Relaxed surfaces of GaBF4 (I-42m)

Miller indices refer to the conventional cell with roughly a = 5.3 Å, c = 6.9 Å. A slab's termination, or an adsorbate's site, needn't be the most stable one. Unless it was free, the lattice is the bulk crystal's, which may come from another functional.

A (110) slab (4 B, 16 F and 4 Ga atoms), relaxed in r2SCAN+rVV10:
24
Lattice="4.9505 0 0 -0.4145 4.9331 0 0 0 27.1495" pbc="T T F"
F 2.697 2.934 7.246
Ga 0.023 0.025 8.284
B 2.418 2.63 8.55
F 2.746 1.3 8.869
F 1.066 2.845 8.869
F 3.203 3.484 9.399
F 0.348 0.379 10.66
Ga 2.145 2.333 11.775
F 3.422 0.022 11.949
F -0.264 3.411 11.949
B 4.392 4.776 11.867
F 0.481 0.523 12.93
F 2.749 2.989 14.22
F 2.418 0.945 15.201
F 0.739 2.489 15.201
B 2.124 2.31 15.282
Ga 4.413 4.8 15.374
F 2.616 2.845 16.49
F 0.935 1.017 17.75
F 3.748 0.379 18.28
F 0.064 3.767 18.28
B 0.15 0.163 18.599
Ga 2.291 2.491 18.866
F 0.429 0.467 19.904

A (001) slab (5 B, 20 F and 5 Ga atoms), relaxed in r2SCAN+rVV10:
30
Lattice="5.1535 0 0 0 5.1535 0 0 0 28.9863" pbc="T T F"
F 0.809 0.809 7.153
F 4.345 4.345 7.153
Ga 2.577 2.577 7.841
B 0 0 7.938
F 4.343 0.81 8.778
F 0.81 4.343 8.778
F 1.776 1.776 10.213
F 3.377 3.377 10.213
Ga 0 0 11.128
B 2.577 2.577 11.052
F 3.378 1.776 11.87
F 1.776 3.378 11.87
F 0.808 0.808 13.679
F 4.345 4.345 13.679
B 0 0 14.493
Ga 2.577 2.577 14.493
F 4.345 0.808 15.308
F 0.808 4.345 15.308
F 1.776 1.776 17.116
F 3.378 3.378 17.116
Ga 0 0 17.859
B 2.577 2.577 17.935
F 3.377 1.776 18.773
F 1.776 3.377 18.773
F 0.81 0.81 20.209
F 4.343 4.343 20.209
B 0 0 21.048
Ga 2.577 2.577 21.146
F 4.345 0.809 21.833
F 0.809 4.345 21.833

A (310) slab (7 B, 28 F and 7 Ga atoms), relaxed in r2SCAN+rVV10:
42
Lattice="6.7015 0 0 -3.3508 8.1485 0 0 0 25.7549" pbc="T T F"
F 4.112 2.258 7.549
F 2.703 4.063 7.851
Ga -0.047 3.162 8.225
B 3.517 3.134 8.439
F 0.807 0.075 8.603
F 4.566 3.799 9.161
F 2.761 2.387 9.395
Ga 3.366 0.122 9.666
B 0.236 0.285 9.837
F -0.54 1.483 9.815
F 2.766 7.387 10.24
F 0.449 4.304 10.302
F 1.263 0.463 10.801
F -1.085 5.923 10.871
Ga 3.204 4.959 11.233
B -0.28 4.892 11.357
F 3.98 1.121 11.853
F -1.094 3.927 11.968
F 0.633 5.402 12.294
F 2.35 2.656 12.374
Ga -0.11 1.63 12.877
B 3.153 1.63 12.877
F 2.35 0.604 13.381
F 3.984 6.006 13.46
F 2.257 7.48 13.786
F 3.98 2.138 13.901
B 3.071 6.516 14.398
Ga -0.147 6.449 14.522
F 2.265 5.485 14.884
F 1.263 2.796 14.954
F -0.585 4.021 15.515
F -2.901 7.104 15.453
F -0.54 1.776 15.939
B 0.236 2.974 15.918
Ga 3.366 3.137 16.089
F 2.761 0.872 16.359
F 1.215 7.609 16.594
F 0.807 3.184 17.152
B 3.517 0.125 17.316
Ga 6.655 0.097 17.53
F -0.647 7.345 17.904
F 4.112 1.001 18.206

A (111) slab (7 B, 28 F and 7 Ga atoms), relaxed in r2SCAN+rVV10 with the first 18 atoms held:
42
Lattice="7.2882 0 0 3.6441 7.6282 0 0 0 25.5447" pbc="T T F"
F 3.644 1.14 10.571
Ga 3.644 5.349 11.564
B 7.288 5.349 11.564
F 7.288 0.487 11.772
F 6.15 6.071 11.957
F 8.427 6.071 11.957
F 7.288 4.084 12.172
Ga 3.644 0.665 13.165
B 7.288 0.665 13.165
F 3.644 3.431 13.373
F 1.139 1.387 13.557
F 6.15 1.387 13.557
F 3.644 7.027 13.773
B 3.644 3.609 14.766
Ga 7.288 3.609 14.766
F 7.288 6.374 14.974
F 2.506 4.33 15.158
F 4.783 4.33 15.158
F 3.644 7.096 7.227
Ga 7.288 7.341 8.514
F 3.644 2.185 8.572
B 3.644 7.092 8.583
F 1.147 0.168 9.091
F 6.142 0.168 9.091
F 3.644 5.804 9.117
B 3.644 2.422 9.945
Ga 7.288 2.325 9.996
F 7.288 5.201 10.173
F 2.504 3.12 10.346
F 4.784 3.12 10.346
F 3.644 2.336 15.399
F 7.288 1.118 16.135
B 7.288 6.657 16.346
Ga 3.644 6.549 16.568
F 6.155 7.467 16.653
F 8.421 7.467 16.653
F 7.288 5.502 17.072
B 7.288 1.805 17.408
F 6.142 2.593 17.452
F 8.434 2.593 17.452
Ga 3.644 1.852 17.706
F 7.288 0.83 18.392

A (114) slab (7 B, 28 F and 7 Ga atoms), relaxed in r2SCAN+rVV10 with the first 15 atoms held:
42
Lattice="7.2882 0 0 3.6441 8.0216 0 0 0 25.0418" pbc="T T F"
F 7.288 2.821 10.966
Ga 3.644 4.199 11.237
B 7.288 4.199 11.237
F 3.644 1.579 11.537
F 6.15 4.542 11.983
F 8.427 4.542 11.983
F 7.288 7.532 12.488
B 3.644 0.888 12.759
Ga 7.288 0.888 12.759
F 3.644 6.29 13.059
F 2.506 1.231 13.505
F 4.783 1.231 13.505
F 3.644 4.221 14.01
B 3.644 5.599 14.281
Ga 7.288 5.599 14.281
F 3.644 3.397 7.199
F 3.644 1.323 8.165
Ga 7.288 2.888 8.325
B 3.644 2.722 8.372
F 7.288 0.565 8.685
F 2.495 3.04 9.158
F 4.793 3.04 9.158
F 3.644 6.4 9.386
Ga 7.288 7.628 9.777
B 3.644 7.71 9.793
F 7.288 4.866 10.005
F 4.79 7.989 10.578
F 9.787 7.989 10.578
F 7.288 2.712 14.706
F 4.776 5.95 15.039
F 9.8 5.95 15.039
F 7.288 7.802 15.642
F 7.288 0.63 15.68
Ga 3.644 2.197 15.813
B 7.288 2.063 15.946
F 1.146 2.362 16.658
F 6.142 2.362 16.658
F 7.288 5.854 16.834
B 7.288 7.234 16.973
Ga 3.644 7.025 17.23
F 6.142 7.689 17.616
F 8.435 7.689 17.616

A (110) slab (6 B, 24 F and 6 Ga atoms), relaxed in r2SCAN+rVV10 with the first 12 atoms held:
36
Lattice="4.9505 0 0 -0.4145 4.9331 0 0 0 34.4377" pbc="T T F"
F 2.824 3.071 14.258
Ga 0 0 15.397
F 2.55 1.091 15.397
B 2.268 2.467 15.397
F 0.874 2.632 15.397
F 2.824 3.071 16.535
F 0.556 0.605 17.902
B 0 0 19.041
F 3.556 0.166 19.041
Ga 2.268 2.467 19.041
F -0.132 3.558 19.041
F 0.556 0.605 20.179
F 3.004 3.267 7.263
Ga 0.324 0.352 8.306
B 2.726 2.965 8.569
F 3.055 1.636 8.889
F 1.375 3.181 8.889
F 3.514 3.822 9.414
F 0.625 0.68 10.707
Ga 2.412 2.623 11.787
B 0.181 0.196 11.954
F 3.751 0.378 12.088
F 0.063 3.77 12.088
F 0.849 0.923 12.958
F 3.117 3.39 21.479
F 2.746 1.303 22.349
F 1.069 2.845 22.349
B 2.449 2.663 22.484
Ga 0.144 0.156 22.65
F 2.893 3.146 23.731
F 1.246 1.355 25.023
F 4.057 0.715 25.549
F 0.373 4.103 25.549
B 0.458 0.498 25.868
Ga 2.592 2.818 26.132
F 0.736 0.801 27.174
